Relaxed point defects in La2W2O9 (P-1)

Each is one defect in a periodic cell, named by the atoms that it adds and removes. Nearby atoms may have rearranged, and its site needn't be the most stable one. Unless it was free, the lattice is the bulk crystal's, which may come from another functional.

One interstitial B atom (BLa12O54W12, charge +1, atomic moments summing to 1.9 μB), loosely relaxed in r2SCAN:
79
Lattice="-6.431 7.2459 -0.0226 -7.8719 -2.4204 -6.8572 -6.8417 -4.8847 6.8555" pbc="T T T"
O -12.871 3.604 -6.338
La -10.005 -0.713 -5.079
W -12.449 4.79 -5.105
La -13.566 1.193 -4.985
O -11.047 1.651 -4.93
O -7.699 -1.538 -4.71
O -15.325 3.063 -4.449
O -12.324 -0.784 -4.019
O -5.758 -0.645 -3.816
B -7.167 -0.767 -3.514
O -8.084 0.407 -3.454
O -12.686 3.864 -3.537
O -15.498 0.639 -3.362
O -9.798 -1.695 -2.83
O -6.019 1.799 -2.425
O -13.131 1.604 -2.343
O -7.334 -1.372 -2.139
O -10.716 0.558 -2.082
La -8.396 -3.698 -1.958
O -10.939 -4.126 -1.871
W -15.885 -0.241 -1.852
O -17.877 0.396 -1.872
O -3.739 0.451 -1.9
O -10.252 3.211 -1.899
La -7.771 3.694 -1.858
La -12.017 -1.746 -1.811
W -8.95 -0.229 -1.783
La -4.873 -1.776 -1.733
O -14.439 -1.286 -1.577
W -11.652 2.104 -1.427
W -4.574 2.092 -1.397
W -12.276 -5.222 -1.313
O -13.192 -3.632 -0.651
O -12.585 3.608 -0.684
O -5.491 3.614 -0.658
O -8.506 1.012 -0.577
O -15.697 1.062 -0.582
O -16.812 -1.61 -0.382
O -9.625 -1.525 -0.367
O -9.04 5.683 -0.422
O -11.388 1.475 0.285
O -4.397 1.532 0.373
O -12.221 -5.787 0.479
O -12.517 -1.137 0.568
O -5.542 -1.135 0.576
O -7.942 3.627 0.64
O -15.562 -3.652 0.71
O -8.545 -3.592 0.656
W -16.548 -2.144 1.377
W -9.475 -2.087 1.406
W -8.886 5.153 1.358
O -13.781 1.245 1.507
O -6.759 1.214 1.592
La -16.144 1.723 1.714
La -13.283 -3.255 1.779
W -12.327 0.231 1.795
W -5.308 0.186 1.832
La -9.144 1.722 1.771
La -12.727 3.706 1.84
O -10.346 -0.47 1.883
O -3.313 -0.477 1.854
O -17.393 -0.442 1.948
O -10.201 4.053 1.945
O -10.776 -3.225 1.988
O -15.113 -1.732 2.429
O -8.039 -1.71 2.425
O -11.483 1.66 2.789
O -12.729 -0.691 3.279
O -5.661 -0.696 3.35
O -8.201 -4.161 3.467
O -15.882 0.763 3.937
O -8.854 0.729 3.987
O -5.837 -3.123 4.489
O -10.107 -1.704 4.834
W -8.579 -5.042 4.978
La -7.563 -1.248 5.019
La -11.143 0.618 5
O -13.56 1.155 5.185
O -8.361 -3.756 6.261

One interstitial B atom (BLa12O54W12, charge -1), loosely relaxed in r2SCAN:
79
Lattice="-6.431 7.2459 -0.0226 -7.8719 -2.4204 -6.8572 -6.8417 -4.8847 6.8555" pbc="T T T"
O -12.76 3.615 -6.191
O -7.529 -1.198 -5.403
La -9.883 -0.702 -5.046
La -13.592 1.346 -5.025
W -12.545 5.034 -5.044
O -11.011 1.626 -4.87
O -15.403 3.152 -4.489
O -12.354 -0.712 -3.956
O -5.252 -0.744 -4.025
O -12.999 4.262 -3.484
O -15.468 0.62 -3.418
O -8.317 0.478 -3.324
O -9.618 -1.697 -2.945
O -5.998 1.685 -2.387
O -13.145 1.755 -2.412
O -10.968 -4.146 -2.068
O -10.357 3.176 -2.08
O -17.852 0.363 -1.963
O -10.83 0.464 -2.021
La -4.884 -1.758 -1.887
W -15.851 -0.239 -1.894
O -3.727 0.432 -1.918
La -7.802 3.521 -1.907
La -8.465 -3.66 -1.772
La -11.965 -1.802 -1.706
W -8.982 -0.185 -1.745
O -14.394 -1.239 -1.564
W -12.242 -5.249 -1.407
W -11.669 2.098 -1.42
W -4.555 2.052 -1.36
O -7.302 -1.18 -1.284
O -8.722 1.338 -0.752
O -13.166 -3.737 -0.656
O -15.682 1.118 -0.682
O -12.516 3.653 -0.688
O -9.814 -1.688 -0.586
O -5.525 3.555 -0.636
O -16.761 -1.582 -0.372
O -9.199 5.641 -0.412
B -7.318 -1.187 0.132
O -12.015 -5.839 0.335
O -11.465 1.511 0.339
O -4.36 1.501 0.393
O -12.589 -1.209 0.597
O -5.989 -1.062 0.637
O -7.955 3.662 0.648
O -8.443 -3.754 0.664
O -15.609 -3.644 0.656
W -9.171 -1.977 1.285
W -8.95 5.111 1.346
W -16.552 -2.141 1.394
O -10.761 -3.228 1.634
O -13.775 1.107 1.622
O -6.744 1.294 1.56
La -9.17 1.613 1.728
La -16.203 1.776 1.705
O -10.346 -0.518 1.835
O -3.48 -0.514 1.814
W -12.287 0.085 1.846
La -13.156 -3.569 1.864
O -17.406 -0.518 1.91
La -12.755 3.456 1.87
W -5.284 0.316 1.953
O -10.239 4.004 1.956
O -15.117 -1.82 2.451
O -7.997 -1.899 2.659
O -11.458 1.564 2.861
O -12.685 -0.779 3.378
O -5.688 -0.595 3.432
O -8.153 -4.308 3.525
O -15.878 0.668 3.976
O -8.809 0.691 3.989
O -5.826 -3.17 4.439
O -10.101 -1.703 4.925
W -8.586 -5.152 5.025
La -7.565 -1.265 5.024
La -11.156 0.607 5.085
O -13.586 1.044 5.329
O -8.408 -3.845 6.287

One interstitial B atom (BLa12O54W12, atomic moments summing to 0.9 μB), loosely relaxed in r2SCAN:
79
Lattice="-6.431 7.2459 -0.0226 -7.8719 -2.4204 -6.8572 -6.8417 -4.8847 6.8555" pbc="T T T"
O -12.862 3.597 -6.349
La -9.987 -0.709 -5.061
W -12.44 4.781 -5.114
La -13.57 1.197 -4.967
O -11.04 1.647 -4.935
O -7.691 -1.556 -4.718
O -15.32 3.059 -4.441
O -12.312 -0.77 -4.01
O -5.745 -0.66 -3.836
O -12.669 3.847 -3.551
B -7.158 -0.772 -3.527
O -8.069 0.399 -3.482
O -15.513 0.632 -3.371
O -9.794 -1.696 -2.824
O -6.013 1.794 -2.424
O -13.169 1.613 -2.336
O -7.32 -1.374 -2.155
O -10.717 0.571 -2.062
O -10.932 -4.129 -1.871
La -8.369 -3.678 -1.928
W -15.889 -0.249 -1.858
O -17.881 0.392 -1.882
O -3.742 0.447 -1.888
La -7.786 3.685 -1.862
La -11.993 -1.73 -1.795
W -8.947 -0.228 -1.777
O -10.233 3.214 -1.85
La -4.878 -1.8 -1.729
O -14.437 -1.288 -1.59
W -11.663 2.081 -1.439
W -4.574 2.088 -1.39
W -12.275 -5.221 -1.323
O -13.185 -3.629 -0.655
O -5.489 3.609 -0.653
O -12.602 3.65 -0.686
O -15.704 1.041 -0.578
O -8.48 1.014 -0.572
O -16.815 -1.617 -0.397
O -9.037 5.685 -0.414
O -9.651 -1.498 -0.343
O -11.422 1.506 0.322
O -4.388 1.538 0.383
O -12.229 -5.797 0.464
O -12.525 -1.127 0.568
O -5.527 -1.112 0.575
O -7.935 3.629 0.645
O -15.562 -3.656 0.688
O -8.554 -3.625 0.655
W -16.542 -2.151 1.362
W -9.492 -2.079 1.399
W -8.882 5.152 1.364
O -13.805 1.242 1.545
O -6.748 1.225 1.608
La -16.147 1.734 1.712
La -13.277 -3.256 1.781
W -12.323 0.239 1.799
W -5.296 0.195 1.839
La -9.158 1.709 1.753
La -12.754 3.679 1.771
O -10.804 -3.252 1.943
O -3.301 -0.471 1.864
O -17.386 -0.448 1.933
O -10.2 4.055 1.943
O -10.376 -0.476 1.958
O -15.115 -1.74 2.422
O -8.022 -1.679 2.378
O -11.49 1.672 2.803
O -12.747 -0.684 3.293
O -5.644 -0.684 3.36
O -8.215 -4.132 3.484
O -15.878 0.765 3.94
O -8.853 0.721 3.978
O -5.839 -3.114 4.483
O -10.102 -1.714 4.835
W -8.583 -5.04 4.982
La -7.552 -1.251 4.986
La -11.148 0.606 4.979
O -13.559 1.165 5.188
O -8.364 -3.762 6.275

One interstitial B atom (BLa12O54W12, charge +2, atomic moments summing to 0.9 μB), loosely relaxed in r2SCAN:
79
Lattice="-6.431 7.2459 -0.0226 -7.8719 -2.4204 -6.8572 -6.8417 -4.8847 6.8555" pbc="T T T"
O -12.874 3.629 -6.339
La -10.02 -0.749 -5.069
W -12.439 4.789 -5.092
La -13.581 1.173 -4.99
O -11.022 1.675 -4.866
O -7.664 -1.548 -4.739
O -15.315 3.067 -4.443
O -12.322 -0.783 -4.014
O -5.746 -0.651 -3.808
O -12.636 3.851 -3.59
B -7.155 -0.771 -3.518
O -8.079 0.391 -3.473
O -15.495 0.64 -3.361
O -9.797 -1.711 -2.841
O -13.121 1.613 -2.365
O -6.018 1.8 -2.417
O -7.335 -1.402 -2.163
O -10.711 0.547 -2.084
O -10.964 -4.144 -1.912
La -8.422 -3.736 -1.92
W -15.884 -0.232 -1.854
O -3.736 0.459 -1.881
O -10.265 3.214 -1.92
La -12.019 -1.743 -1.811
W -8.944 -0.242 -1.79
O -17.885 0.39 -1.819
La -7.779 3.707 -1.838
La -4.868 -1.756 -1.701
O -14.463 -1.295 -1.547
W -11.645 2.095 -1.434
W -4.574 2.098 -1.389
W -12.29 -5.219 -1.313
O -12.588 3.602 -0.703
O -5.489 3.622 -0.651
O -13.191 -3.666 -0.625
O -8.497 1 -0.589
O -15.687 1.093 -0.605
O -16.834 -1.602 -0.356
O -9.633 -1.534 -0.377
O -9.038 5.681 -0.409
O -11.383 1.477 0.282
O -4.398 1.542 0.385
O -12.228 -5.793 0.492
O -12.519 -1.143 0.564
O -5.548 -1.145 0.595
O -7.939 3.624 0.648
O -15.574 -3.628 0.702
O -8.544 -3.588 0.65
W -16.538 -2.178 1.358
W -9.475 -2.08 1.401
W -8.881 5.149 1.37
O -13.78 1.25 1.491
O -6.758 1.217 1.593
La -16.134 1.733 1.718
La -13.245 -3.216 1.828
W -12.331 0.234 1.787
W -5.311 0.186 1.84
La -9.145 1.715 1.758
La -12.721 3.704 1.814
O -10.347 -0.47 1.877
O -3.32 -0.482 1.863
O -17.387 -0.394 1.874
O -10.769 -3.221 1.996
O -10.195 4.046 1.95
O -8.034 -1.7 2.415
O -15.161 -1.73 2.451
O -11.485 1.653 2.788
O -12.746 -0.702 3.261
O -5.67 -0.677 3.367
O -8.192 -4.148 3.476
O -15.888 0.775 3.948
O -8.861 0.739 3.996
O -5.823 -3.113 4.463
O -10.107 -1.698 4.838
W -8.577 -5.032 4.982
La -7.578 -1.262 4.964
La -11.16 0.618 4.991
O -13.563 1.158 5.19
O -8.354 -3.743 6.267

One interstitial Zn atom (La12O54W12Zn, charge +2), loosely relaxed in r2SCAN:
79
Lattice="-6.431 7.2459 -0.0226 -7.8719 -2.4204 -6.8572 -6.8417 -4.8847 6.8555" pbc="T T T"
O -12.772 3.597 -6.156
O -7.55 -1.24 -5.221
La -9.996 -0.764 -5.135
La -13.562 1.244 -4.98
W -12.538 4.964 -4.962
O -11.038 1.56 -4.833
O -15.317 3.097 -4.422
O -12.329 -0.778 -4.013
O -5.237 -0.814 -3.97
O -8.454 0.773 -3.411
O -12.904 4.125 -3.434
O -15.435 0.624 -3.342
O -9.634 -1.622 -2.873
O -6.012 1.677 -2.422
O -13.093 1.676 -2.331
O -3.684 0.428 -1.989
O -10.334 3.167 -2.024
O -10.889 -4.138 -1.921
La -8.371 -3.575 -1.86
W -15.977 -0.312 -1.949
W -8.79 -0.15 -1.908
O -17.796 0.364 -1.873
La -11.942 -1.756 -1.833
O -10.788 0.429 -1.841
La -7.759 3.529 -1.797
La -4.902 -1.728 -1.706
O -7.326 -1.156 -1.632
O -14.503 -1.388 -1.436
W -4.553 2.014 -1.4
W -11.617 2.075 -1.367
W -12.233 -5.191 -1.322
O -8.572 1.206 -0.688
O -12.567 3.611 -0.66
O -13.157 -3.71 -0.609
O -5.509 3.512 -0.627
O -16.963 -1.792 -0.412
O -9.638 -1.574 -0.389
O -15.643 0.744 -0.4
O -9.125 5.751 -0.323
O -4.341 1.395 0.331
O -12.04 -5.815 0.405
Zn -14.33 -0.591 0.405
O -11.357 1.627 0.422
O -12.426 -1.038 0.521
O -15.653 -3.738 0.653
O -8.573 -3.684 0.654
O -5.511 -1.224 0.709
O -7.934 3.664 0.653
W -16.641 -2.222 1.32
W -9.485 -2.161 1.356
W -8.904 5.169 1.419
O -6.737 1.219 1.535
O -13.724 1.112 1.566
La -9.102 1.707 1.667
La -12.7 3.675 1.801
La -13.335 -3.785 1.91
O -17.387 -0.577 1.896
O -10.29 -0.476 1.879
W -5.321 0.168 1.887
La -16.228 1.673 1.852
O -10.827 -3.217 1.962
O -14.991 -1.655 1.998
O -3.337 -0.498 2.019
W -12.162 0.211 1.959
O -10.162 4.011 2.01
O -8.06 -1.811 2.408
O -11.428 1.63 2.919
O -12.658 -0.725 3.387
O -5.733 -0.648 3.423
O -8.109 -4.303 3.482
O -15.841 0.642 4.023
O -8.794 0.663 3.954
O -5.761 -3.167 4.474
O -10.126 -1.726 4.863
W -8.554 -5.129 5.002
La -7.597 -1.406 5.016
La -11.229 0.591 5.175
O -13.577 1.053 5.35
O -8.358 -3.754 6.195

One interstitial Zn atom (La12O54W12Zn), loosely relaxed in r2SCAN:
79
Lattice="-6.431 7.2459 -0.0226 -7.8719 -2.4204 -6.8572 -6.8417 -4.8847 6.8555" pbc="T T T"
O -12.762 3.634 -6.194
O -7.563 -1.185 -5.339
La -9.934 -0.671 -5.183
La -13.572 1.34 -5.044
W -12.565 5.034 -5.016
O -11.004 1.658 -4.871
O -15.34 3.092 -4.479
O -12.277 -0.727 -3.964
O -5.273 -0.739 -4.029
O -12.976 4.21 -3.485
O -15.436 0.613 -3.424
O -8.448 0.66 -3.412
O -9.659 -1.686 -2.978
O -13.1 1.748 -2.397
O -6.025 1.721 -2.394
O -10.97 -4.125 -2.052
W -8.94 -0.235 -1.952
O -17.832 0.392 -1.987
O -10.324 3.14 -2.005
W -15.832 -0.224 -1.898
O -10.826 0.436 -1.93
O -3.737 0.474 -1.916
La -7.782 3.558 -1.88
La -8.472 -3.629 -1.766
La -4.906 -1.726 -1.844
La -11.96 -1.791 -1.668
O -14.384 -1.239 -1.565
O -7.412 -1.242 -1.579
W -12.243 -5.243 -1.416
W -11.661 2.095 -1.373
W -4.563 2.095 -1.38
O -13.181 -3.721 -0.671
O -15.672 1.149 -0.689
O -5.564 3.588 -0.653
O -8.603 1.013 -0.61
O -12.527 3.622 -0.636
O -9.846 -1.715 -0.515
O -16.765 -1.552 -0.375
O -9.147 5.713 -0.383
O -12.05 -5.837 0.322
Zn -7.411 -0.798 0.426
O -11.441 1.482 0.363
O -4.275 1.638 0.393
O -5.437 -0.887 0.453
O -15.603 -3.614 0.65
O -7.996 3.646 0.628
O -8.46 -3.625 0.724
O -12.587 -1.214 0.665
W -16.559 -2.102 1.391
W -9.401 -2.053 1.443
W -8.926 5.152 1.369
O -13.808 1.139 1.536
O -6.681 1.302 1.527
O -10.867 -3.296 1.611
La -16.228 1.718 1.707
La -13.276 -3.592 1.822
La -9.162 1.679 1.765
O -17.416 -0.493 1.912
O -10.351 -0.509 1.89
O -3.311 -0.443 1.899
W -12.361 0.14 1.863
W -5.2 0.315 1.918
La -12.764 3.541 1.931
O -10.235 4.062 1.979
O -15.11 -1.747 2.409
O -8.233 -2.013 2.827
O -11.498 1.599 2.853
O -5.711 -0.67 3.313
O -12.734 -0.697 3.398
O -8.154 -4.411 3.457
O -15.909 0.667 3.998
O -8.803 0.721 3.985
O -5.834 -3.175 4.443
O -10.155 -1.639 4.882
W -8.595 -5.14 5.01
La -7.574 -1.248 5.049
La -11.168 0.657 5.097
O -13.593 1.077 5.343
O -8.376 -3.729 6.164

One interstitial Zn atom (La12O54W12Zn, charge +1, atomic moments summing to 0.9 μB), loosely relaxed in r2SCAN:
79
Lattice="-6.431 7.2459 -0.0226 -7.8719 -2.4204 -6.8572 -6.8417 -4.8847 6.8555" pbc="T T T"
O -12.771 3.61 -6.171
O -7.568 -1.237 -5.189
La -9.984 -0.748 -5.137
La -13.561 1.222 -4.961
W -12.528 4.969 -4.969
O -11.066 1.543 -4.871
O -15.316 3.086 -4.425
O -12.331 -0.792 -4.012
O -5.238 -0.8 -3.973
O -15.431 0.59 -3.361
O -8.466 0.8 -3.396
O -12.908 4.131 -3.423
O -9.626 -1.615 -2.87
O -6.014 1.686 -2.423
O -13.096 1.675 -2.323
O -17.784 0.414 -1.964
O -3.692 0.42 -1.985
O -10.33 3.159 -2.015
O -10.865 -4.105 -1.865
La -8.375 -3.572 -1.872
W -15.987 -0.329 -1.934
W -8.791 -0.142 -1.903
La -11.943 -1.782 -1.823
O -10.792 0.43 -1.838
La -7.755 3.521 -1.808
La -4.909 -1.745 -1.734
O -7.321 -1.14 -1.632
O -14.449 -1.362 -1.465
W -4.555 2.014 -1.401
W -11.618 2.073 -1.359
W -12.232 -5.206 -1.338
O -8.577 1.2 -0.668
O -13.16 -3.665 -0.62
O -5.512 3.513 -0.626
O -12.566 3.608 -0.648
O -16.933 -1.762 -0.426
O -9.631 -1.558 -0.38
O -15.655 0.737 -0.391
O -9.119 5.736 -0.333
O -4.345 1.397 0.332
O -12.07 -5.814 0.408
Zn -14.325 -0.605 0.387
O -11.352 1.625 0.43
O -12.414 -1.025 0.527
O -15.642 -3.762 0.648
O -7.937 3.654 0.648
O -8.573 -3.682 0.654
O -5.501 -1.222 0.687
W -16.653 -2.215 1.336
W -9.485 -2.158 1.358
W -8.9 5.162 1.412
O -6.738 1.201 1.535
O -13.722 1.12 1.566
La -9.098 1.712 1.694
La -16.246 1.661 1.84
La -12.711 3.683 1.817
La -13.366 -3.798 1.852
O -17.397 -0.57 1.946
O -10.289 -0.473 1.895
W -5.312 0.158 1.879
O -10.828 -3.214 1.956
O -14.973 -1.652 1.976
O -3.326 -0.5 2.006
W -12.167 0.217 1.964
O -10.169 4.017 2.006
O -8.055 -1.814 2.406
O -11.432 1.638 2.925
O -12.655 -0.716 3.397
O -5.715 -0.681 3.404
O -8.128 -4.31 3.473
O -15.843 0.632 4.021
O -8.798 0.645 3.962
O -5.816 -3.17 4.515
O -10.128 -1.728 4.866
W -8.557 -5.136 4.997
La -7.563 -1.389 5.064
La -11.209 0.597 5.191
O -13.573 1.051 5.336
O -8.369 -3.777 6.203

One interstitial Al atom (AlLa12O54W12, charge +3), loosely relaxed in r2SCAN:
79
Lattice="-6.431 7.2459 -0.0226 -7.8719 -2.4204 -6.8572 -6.8417 -4.8847 6.8555" pbc="T T T"
O -12.797 3.639 -6.159
O -7.562 -1.205 -5.189
La -10.018 -0.742 -5.171
W -12.554 4.991 -4.951
La -13.574 1.31 -4.947
O -11.044 1.579 -4.86
O -15.338 3.16 -4.4
O -5.241 -0.797 -3.968
O -12.349 -0.722 -4.036
O -8.474 0.92 -3.394
O -12.906 4.136 -3.43
O -15.44 0.681 -3.295
O -9.639 -1.535 -2.892
O -9.015 5.524 -2.787
O -6.006 1.678 -2.418
O -13.12 1.697 -2.278
O -3.649 0.466 -2.057
W -16.026 -0.294 -1.951
O -10.351 3.209 -1.995
O -10.874 -4.119 -1.892
La -8.368 -3.492 -1.882
La -11.944 -1.713 -1.87
W -8.804 -0.068 -1.927
O -17.788 0.377 -1.867
O -10.8 0.476 -1.802
La -4.915 -1.679 -1.678
O -7.338 -1.075 -1.667
La -7.771 3.523 -1.749
W -4.551 2.021 -1.401
W -12.245 -5.14 -1.296
O -14.506 -1.3 -1.289
W -11.636 2.125 -1.335
O -8.587 1.243 -0.656
O -12.59 3.672 -0.658
O -13.158 -3.675 -0.604
O -5.507 3.502 -0.597
O -17.045 -1.836 -0.464
O -9.633 -1.561 -0.402
O -15.634 0.632 -0.292
O -9.156 5.864 -0.261
Al -14.271 -0.445 0.323
O -4.329 1.329 0.297
O -12.049 -5.807 0.408
O -12.533 -0.942 0.427
O -11.384 1.701 0.464
O -15.662 -3.734 0.673
O -8.59 -3.699 0.659
O -7.956 3.723 0.672
O -5.546 -1.202 0.75
W -16.672 -2.194 1.249
W -9.483 -2.188 1.318
O -13.79 0.943 1.463
O -6.748 1.283 1.517
W -8.932 5.227 1.452
La -9.097 1.764 1.646
O -14.96 -1.506 1.672
La -6.243 -3.496 1.825
O -10.339 -0.456 1.843
La -13.354 -3.754 1.92
O -10.862 -3.192 1.926
O -17.394 -0.581 1.904
W -5.355 0.216 1.898
La -16.246 1.66 1.896
W -12.125 0.215 1.975
O -10.172 4.036 2.035
O -3.39 -0.481 2.119
O -8.104 -1.8 2.412
O -11.543 1.666 2.947
O -12.656 -0.749 3.372
O -5.8 -0.559 3.449
O -8.06 -4.36 3.455
O -8.717 0.674 3.926
O -5.748 -3.132 4.476
O -10.147 -1.694 4.856
W -8.554 -5.114 4.998
La -7.621 -1.405 5.038
La -11.293 0.601 5.213
O -13.612 1.036 5.395
O -8.338 -3.707 6.151

One interstitial Al atom (AlLa12O54W12, charge +1, atomic moments summing to 1.8 μB), loosely relaxed in r2SCAN:
79
Lattice="-6.431 7.2459 -0.0226 -7.8719 -2.4204 -6.8572 -6.8417 -4.8847 6.8555" pbc="T T T"
O -12.793 3.635 -6.172
O -7.575 -1.219 -5.169
La -10.001 -0.727 -5.163
W -12.537 4.982 -4.956
La -13.58 1.302 -4.92
O -11.063 1.568 -4.885
O -15.341 3.127 -4.387
O -5.249 -0.798 -3.961
O -12.35 -0.726 -4.032
O -8.479 0.931 -3.392
O -12.899 4.111 -3.428
O -15.441 0.606 -3.333
O -9.626 -1.541 -2.893
O -9.009 5.522 -2.789
O -6.008 1.701 -2.424
O -13.148 1.684 -2.236
O -3.666 0.459 -2.048
W -16.034 -0.334 -1.939
W -8.804 -0.073 -1.921
O -17.773 0.44 -1.949
O -10.794 0.491 -1.86
O -10.333 3.218 -1.949
O -10.854 -4.08 -1.84
La -8.367 -3.485 -1.832
La -11.932 -1.737 -1.839
La -7.755 3.529 -1.767
La -4.918 -1.7 -1.696
O -7.31 -1.058 -1.689
W -4.557 2.022 -1.398
W -12.243 -5.158 -1.318
O -14.447 -1.257 -1.308
W -11.636 2.113 -1.327
O -12.584 3.694 -0.656
O -13.165 -3.631 -0.628
O -8.591 1.234 -0.641
O -5.503 3.503 -0.581
O -17.005 -1.804 -0.492
O -9.613 -1.53 -0.413
O -15.664 0.619 -0.296
O -9.154 5.842 -0.267
Al -14.268 -0.424 0.326
O -4.333 1.332 0.304
O -12.089 -5.795 0.411
O -12.52 -0.902 0.426
O -11.385 1.679 0.469
O -15.663 -3.773 0.642
O -8.574 -3.721 0.656
O -5.525 -1.198 0.74
O -7.958 3.708 0.669
W -16.672 -2.19 1.261
W -9.479 -2.149 1.336
O -13.836 0.956 1.466
O -6.753 1.257 1.513
W -8.931 5.213 1.451
O -14.937 -1.529 1.642
La -9.109 1.749 1.671
La -13.356 -3.771 1.85
La -6.292 -3.512 1.806
O -10.89 -3.223 1.844
O -17.4 -0.556 1.913
W -5.345 0.212 1.897
La -16.259 1.695 1.861
O -10.366 -0.519 1.954
W -12.125 0.249 1.975
O -10.183 4.036 2.024
O -3.372 -0.482 2.109
O -8.055 -1.802 2.396
O -11.526 1.705 2.951
O -12.687 -0.668 3.434
O -5.779 -0.569 3.446
O -8.078 -4.348 3.464
O -8.742 0.643 3.926
O -5.796 -3.129 4.499
O -10.143 -1.705 4.867
W -8.562 -5.121 5
La -7.593 -1.406 5.073
La -11.274 0.599 5.197
O -13.607 1.057 5.413
O -8.364 -3.724 6.166

One interstitial Al atom (AlLa12O54W12, charge +2, atomic moments summing to 0.9 μB), loosely relaxed in r2SCAN:
79
Lattice="-6.431 7.2459 -0.0226 -7.8719 -2.4204 -6.8572 -6.8417 -4.8847 6.8555" pbc="T T T"
O -12.8 3.634 -6.16
O -7.578 -1.206 -5.167
La -10.004 -0.737 -5.18
W -12.542 4.992 -4.956
La -13.572 1.301 -4.929
O -11.061 1.562 -4.879
O -15.337 3.146 -4.398
O -5.247 -0.787 -3.962
O -12.351 -0.732 -4.037
O -8.483 0.941 -3.387
O -12.905 4.141 -3.416
O -15.436 0.631 -3.314
O -9.634 -1.527 -2.888
O -9.013 5.509 -2.79
O -6.008 1.685 -2.422
O -13.126 1.699 -2.267
O -3.653 0.455 -2.06
O -10.353 3.205 -1.986
La -8.377 -3.487 -1.89
La -11.948 -1.742 -1.851
W -16.031 -0.323 -1.933
W -8.809 -0.058 -1.927
O -17.774 0.436 -1.938
O -10.85 -4.08 -1.836
O -10.805 0.479 -1.799
La -7.762 3.51 -1.752
La -4.921 -1.69 -1.696
O -7.337 -1.058 -1.663
W -4.552 2.014 -1.407
W -12.242 -5.155 -1.318
O -14.446 -1.259 -1.309
W -11.641 2.123 -1.324
O -13.164 -3.629 -0.629
O -8.593 1.25 -0.648
O -5.501 3.498 -0.591
O -12.59 3.672 -0.647
O -17.001 -1.805 -0.484
O -9.63 -1.541 -0.393
O -15.649 0.62 -0.279
O -9.153 5.85 -0.269
Al -14.263 -0.443 0.324
O -4.327 1.321 0.294
O -12.09 -5.785 0.416
O -12.52 -0.935 0.446
O -11.38 1.699 0.473
O -15.658 -3.769 0.652
O -8.59 -3.694 0.657
O -5.536 -1.209 0.741
O -7.954 3.717 0.67
W -16.676 -2.191 1.272
W -9.485 -2.186 1.319
W -8.929 5.222 1.447
O -13.787 0.948 1.462
O -6.749 1.266 1.502
O -14.943 -1.516 1.655
La -9.093 1.766 1.673
La -13.383 -3.774 1.841
La -6.249 -3.485 1.838
O -10.866 -3.188 1.92
O -17.409 -0.553 1.917
O -10.341 -0.453 1.863
W -5.349 0.213 1.891
La -16.27 1.654 1.883
W -12.125 0.221 1.989
O -10.175 4.038 2.03
O -3.38 -0.486 2.112
O -8.105 -1.801 2.412
O -11.543 1.678 2.955
O -8.069 -4.371 3.444
O -12.657 -0.732 3.391
O -5.797 -0.574 3.433
O -8.736 0.658 3.928
O -5.792 -3.127 4.493
O -10.148 -1.702 4.854
W -8.553 -5.127 4.989
La -7.598 -1.395 5.081
La -11.265 0.603 5.231
O -13.605 1.031 5.386
O -8.348 -3.729 6.149
